Relaxed crystal structures

Li5NbO4 (P63/mmc), relaxed in r2SCAN:
{"group": "P6_3/mmc", "cell": {"a": 3.017, "c": 24.074}, "sites": [["Li", "2a", 0, 0, 0], ["Li", "4f", "1/3", "2/3", 0.1351], ["Li", "4f", "1/3", "2/3", 0.5717], ["Nb", "2c", "1/3", "2/3", 0.25], ["O", "4e", 0, 0, 0.075], ["O", "4e", 0, 0, 0.196]]}

Li5NbO4 (Pnma), relaxed in r2SCAN:
{"group": "Pnma", "cell": {"a": 22.795, "b": 3.013, "c": 5.237}, "sites": [["Nb", "4c", 0.2482, 0.25, 0.9155], ["O", "4c", 0.1949, 0.25, 0.2555], ["O", "4c", 0.1919, 0.75, 0.74], ["O", "4c", 0.0747, 0.25, 0.5933], ["O", "4c", 0.0571, 0.75, 0.0915], ["Li", "4c", 0.0283, 0.25, 0.9034], ["Li", "4c", 0.0434, 0.75, 0.4372], ["Li", "4c", 0.0978, 0.25, 0.214], ["Li", "4c", 0.0992, 0.75, 0.7965], ["Li", "4c", 0.1538, 0.25, 0.5693]]}

Li5NbO4 (Pmmn), relaxed in r2SCAN:
{"group": "Pmmn", "origin": 2, "cell": {"a": 6.747, "b": 6.424, "c": 4.902}, "sites": [["Nb", "2a", 0.25, 0.25, 0.2354], ["O", "4e", 0.25, -0.0067, 0.0218], ["O", "4f", 0.0191, 0.25, 0.525], ["Li", "8g", 0.5606, 0.5036, 0.2613], ["Li", "2b", 0.25, 0.75, 0.2507]]}

Li5NbO4 (P21/m), relaxed in r2SCAN:
{"group": "P2_1/m", "cell": {"a": 43.154, "b": 3.016, "c": 5.233, "beta": 87.59}, "sites": [["Li", "2e", 0, 0.25, 0.2498], ["O", "2e", 0.0298, 0.25, 0.5736], ["O", "2e", 0.0298, 0.75, 0.0734], ["Nb", "2e", 0.0598, 0.25, 0.8965], ["Nb", "2e", 0.0598, 0.75, 0.3963], ["O", "2e", 0.0898, 0.25, 0.5522], ["O", "2e", 0.0898, 0.75, 0.0531], ["Li", "2e", 0.1196, 0.25, 0.2113], ["Li", "2e", 0.1197, 0.75, 0.706], ["O", "2e", 0.1492, 0.25, 0.8621], ["O", "2e", 0.1497, 0.75, 0.3667], ["Nb", "2e", 0.18, 0.25, 0.5229], ["Nb", "2e", 0.1789, 0.75, 0.0185], ["O", "2e", 0.2088, 0.25, 0.85], ["O", "2e", 0.2099, 0.75, 0.3358], ["Li", "2e", 0.2304, 0.25, 0.1618], ["Li", "2e", 0.258, 0.25, 0.7933], ["Li", "2e", 0.2592, 0.75, 0.3644], ["O", "2e", 0.2728, 0.25, 0.1649], ["O", "2e", 0.2791, 0.75, 0.6589], ["Li", "2e", 0.2943, 0.25, 0.4839], ["Li", "2e", 0.2898, 0.75, 0.9934], ["Li", "2e", 0.3249, 0.25, 0.1386], ["Li", "2e", 0.3243, 0.75, 0.6498], ["O", "2e", 0.3407, 0.25, 0.4702], ["O", "2e", 0.3406, 0.75, 0.9736], ["Li", "2e", 0.3569, 0.25, 0.7978], ["Li", "2e", 0.3566, 0.75, 0.3012], ["Li", "2e", 0.3884, 0.25, 0.4543], ["Li", "2e", 0.3883, 0.75, 0.9565], ["O", "2e", 0.4043, 0.25, 0.7831], ["O", "2e", 0.4045, 0.75, 0.2831], ["Li", "2e", 0.4205, 0.25, 0.1104], ["Li", "2e", 0.4204, 0.75, 0.6111], ["Li", "2e", 0.4521, 0.25, 0.7665], ["Li", "2e", 0.452, 0.75, 0.2669], ["O", "2e", 0.4681, 0.25, 0.0943], ["O", "2e", 0.4681, 0.75, 0.5944], ["Li", "2e", 0.4842, 0.25, 0.4219], ["Li", "2e", 0.4842, 0.75, 0.9222]]}

Li5NbO4 (P2/c), relaxed in r2SCAN:
{"group": "P2/c", "cell": {"a": 5.471, "b": 6.171, "c": 5.151, "beta": 89.31}, "sites": [["Nb", "2e", 0, 0.1001, 0.25], ["Li", "2e", 0, 0.5989, 0.25], ["O", "4g", 0.2604, 0.1244, 0.5855], ["O", "4g", 0.221, 0.6411, 0.5936], ["Li", "4g", 0.6213, 0.1387, 0.5779], ["Li", "4g", 0.6671, 0.6089, 0.5739]]}

Li5NbO4 (P21/m), relaxed in r2SCAN:
{"group": "P2_1/m", "cell": {"a": 48.12, "b": 3.034, "c": 4.848, "beta": 89.6}, "sites": [["Li", "2e", 0, 0.25, 0.25], ["O", "2e", 0.0268, 0.25, 0.5721], ["O", "2e", 0.0268, 0.75, 0.0721], ["Nb", "2e", 0.0542, 0.25, 0.9049], ["Nb", "2e", 0.0542, 0.75, 0.4048], ["O", "2e", 0.0817, 0.25, 0.5683], ["O", "2e", 0.0817, 0.75, 0.0684], ["Li", "2e", 0.1085, 0.25, 0.2434], ["Li", "2e", 0.1084, 0.75, 0.7416], ["O", "2e", 0.1351, 0.25, 0.9157], ["O", "2e", 0.1354, 0.75, 0.4175], ["Nb", "2e", 0.1629, 0.25, 0.5822], ["Nb", "2e", 0.1625, 0.75, 0.0782], ["O", "2e", 0.1896, 0.25, 0.9141], ["O", "2e", 0.1907, 0.75, 0.4104], ["Li", "2e", 0.2089, 0.25, 0.2427], ["O", "2e", 0.2467, 0.25, 0.2636], ["Li", "2e", 0.2405, 0.75, 0.4969], ["Li", "2e", 0.2457, 0.75, 0.0292], ["O", "2e", 0.2767, 0.75, 0.7673], ["Li", "2e", 0.277, 0.25, 0.5181], ["Li", "2e", 0.2788, 0.25, 0.017], ["O", "2e", 0.3126, 0.25, 0.2621], ["Li", "2e", 0.3117, 0.75, 0.5112], ["Li", "2e", 0.3126, 0.75, 0.014], ["O", "2e", 0.3461, 0.75, 0.7607], ["Li", "2e", 0.3461, 0.25, 0.5096], ["Li", "2e", 0.3465, 0.25, 0.0112], ["O", "2e", 0.3805, 0.25, 0.258], ["Li", "2e", 0.3804, 0.75, 0.5084], ["Li", "2e", 0.3805, 0.75, 0.0078], ["O", "2e", 0.4146, 0.75, 0.7558], ["Li", "2e", 0.4146, 0.25, 0.5052], ["Li", "2e", 0.4146, 0.25, 0.0064], ["O", "2e", 0.4488, 0.25, 0.2534], ["Li", "2e", 0.4487, 0.75, 0.5039], ["Li", "2e", 0.4488, 0.75, 0.003], ["O", "2e", 0.4829, 0.75, 0.7512], ["Li", "2e", 0.4829, 0.25, 0.5006], ["Li", "2e", 0.4829, 0.25, 0.0017]]}

Li5NbO4 (P-1), relaxed in r2SCAN:
{"group": "P-1", "cell": {"a": 5.774, "b": 5.764, "c": 26.419, "alpha": 92.64, "beta": 86.35, "gamma": 119.74}, "sites": [["Li", "2i", 0.251, -0.001, 0.0001], ["Li", "2i", 0.2488, 0.5011, 0.0002], ["O", "2i", 0.9052, 0.8376, 0.0486], ["O", "2i", 0.4031, 0.8383, 0.0487], ["O", "2i", 0.9037, 0.3385, 0.0492], ["O", "2i", 0.4042, 0.3363, 0.0486], ["Nb", "2i", 0.0582, 0.174, 0.0991], ["Nb", "2i", 0.5579, 0.1758, 0.0994], ["Nb", "2i", 0.0569, 0.6769, 0.0997], ["Nb", "2i", 0.56, 0.6752, 0.0983], ["O", "2i", 0.8743, 0.8485, 0.1492], ["O", "2i", 0.3802, 0.8438, 0.1485], ["O", "2i", 0.8817, 0.3465, 0.1506], ["O", "2i", 0.3801, 0.3468, 0.149], ["Li", "2i", 0.2297, 0.5292, 0.1851], ["Li", "2i", 0.6715, 1.0052, 0.1907], ["Li", "2i", 0.8357, 0.4354, 0.2213], ["Li", "2i", 0.3292, 0.237, 0.2212], ["O", "2i", 0.1576, 0.4492, 0.2512], ["O", "2i", 0.5561, 0.1316, 0.2508], ["Li", "2i", 0.2974, 0.8004, 0.2744], ["Li", "2i", 0.8591, 0.1817, 0.2826], ["Li", "2i", 0.8711, 0.8084, 0.3363], ["Li", "2i", 0.2315, 0.4679, 0.3227], ["Li", "2i", 0.497, 0.1898, 0.3192], ["O", "2i", 0.2037, 0.8263, 0.3487], ["O", "2i", 0.8809, 0.1464, 0.352], ["O", "2i", 0.5397, 0.4971, 0.3543], ["Li", "2i", 0.5244, 0.8369, 0.3742], ["Li", "2i", 0.8628, 0.4677, 0.375], ["Li", "2i", 0.2018, 0.1651, 0.3795], ["Li", "2i", 0.1813, 0.8222, 0.4252], ["Li", "2i", 0.8491, 0.1545, 0.427], ["Li", "2i", 0.5268, 0.5061, 0.4261], ["O", "2i", 0.5109, 0.8316, 0.4505], ["O", "2i", 0.8479, 0.4951, 0.4501], ["O", "2i", 0.1779, 0.1611, 0.4514], ["Li", "2i", 0.8418, 0.8311, 0.4756], ["Li", "2i", 0.1736, 0.4997, 0.4752], ["Li", "2i", 0.5035, 0.163, 0.475]]}

Li5NbO4 (P1), relaxed in r2SCAN:
{"group": "P1", "cell": {"a": 6.149, "b": 6.156, "c": 8.34, "alpha": 90.47, "beta": 79.95, "gamma": 120.4}, "sites": [["Li", "1a", 0, 0, 0], ["Nb", "1a", 0.0589, 0.5194, -0.01], ["Nb", "1a", 0.5007, 0.5268, 0.0029], ["Nb", "1a", 0.5027, 0.9602, -0.0021], ["O", "1a", 0.2867, 0.6428, 0.1811], ["O", "1a", 0.3121, 0.147, 0.1467], ["O", "1a", 0.805, 0.1596, 0.1359], ["O", "1a", 0.8082, 0.6327, 0.1349], ["O", "1a", 0.7271, 0.364, 0.8521], ["O", "1a", 0.2509, 0.3702, 0.8362], ["O", "1a", 0.2479, 0.8571, 0.8291], ["O", "1a", 0.7298, 0.8515, 0.8397], ["O", "1a", 0.5133, 0.2458, 0.4949], ["O", "1a", 0.0195, 0.2454, 0.4659], ["O", "1a", 0.0118, 0.7499, 0.5003], ["O", "1a", 0.504, 0.742, 0.5193], ["Li", "1a", 0.6136, 0.304, 0.245], ["Li", "1a", 0.0916, 0.2769, 0.2401], ["Li", "1a", 0.0806, 0.7948, 0.2466], ["Li", "1a", 0.2337, 0.6051, 0.4066], ["Li", "1a", 0.2144, 0.0959, 0.4101], ["Li", "1a", 0.6939, 0.0486, 0.3884], ["Li", "1a", 0.6884, 0.6006, 0.4311], ["Li", "1a", 0.8316, 0.382, 0.5694], ["Li", "1a", 0.8358, 0.9393, 0.5917], ["Li", "1a", 0.3222, 0.9046, 0.5786], ["Li", "1a", 0.2744, 0.3763, 0.5926], ["Li", "1a", 0.4436, 0.7066, 0.7349], ["Li", "1a", 0.926, 0.7022, 0.7472], ["Li", "1a", 0.4375, 0.213, 0.7517]]}

Li5NbO4 (P21/m), no spin, relaxed in r2SCAN:
{"group": "P2_1/m", "cell": {"a": 24.512, "b": 3.033, "c": 4.873, "beta": 89.32}, "sites": [["Li", "2e", 0.0002, 0.25, 0.2519], ["O", "2e", 0.0523, 0.25, 0.9217], ["O", "2e", 0.0529, 0.75, 0.4237], ["Nb", "2e", 0.1069, 0.25, 0.5873], ["Nb", "2e", 0.1059, 0.75, 0.0831], ["O", "2e", 0.159, 0.25, 0.9178], ["O", "2e", 0.1613, 0.75, 0.4136], ["Li", "2e", 0.197, 0.25, 0.2445], ["O", "2e", 0.2712, 0.25, 0.2604], ["Li", "2e", 0.2592, 0.75, 0.4933], ["Li", "2e", 0.2687, 0.75, 0.0258], ["O", "2e", 0.3298, 0.75, 0.7624], ["Li", "2e", 0.3305, 0.25, 0.5138], ["Li", "2e", 0.3339, 0.25, 0.0122], ["O", "2e", 0.4004, 0.25, 0.2553], ["Li", "2e", 0.3986, 0.75, 0.504], ["Li", "2e", 0.4002, 0.75, 0.0073], ["O", "2e", 0.466, 0.75, 0.7525], ["Li", "2e", 0.4663, 0.25, 0.5017], ["Li", "2e", 0.4667, 0.25, 0.0026]]}

Li5NbO4 (C2/c), relaxed in r2SCAN:
{"group": "C2/c", "cell": {"a": 20.218, "b": 6.413, "c": 5.298, "beta": 90.66}, "sites": [["Li", "8f", 0.0548, 0.0853, 0.3872], ["Li", "8f", 0.146, 0.1166, 0.7218], ["Li", "8f", 0.1517, 0.3563, 0.2587], ["Li", "8f", 0.2153, 0.1264, 0.0679], ["Li", "8f", 0.2185, 0.3798, 0.5966], ["Nb", "8f", 0.0514, 0.3819, 0.9057], ["O", "4e", 0, 0.3309, 0.25], ["O", "4e", 0, 0.8656, 0.25], ["O", "8f", 0.1178, 0.1354, 0.0599], ["O", "8f", 0.1188, 0.3942, 0.5975], ["O", "8f", 0.2495, 0.1261, 0.7407]]}
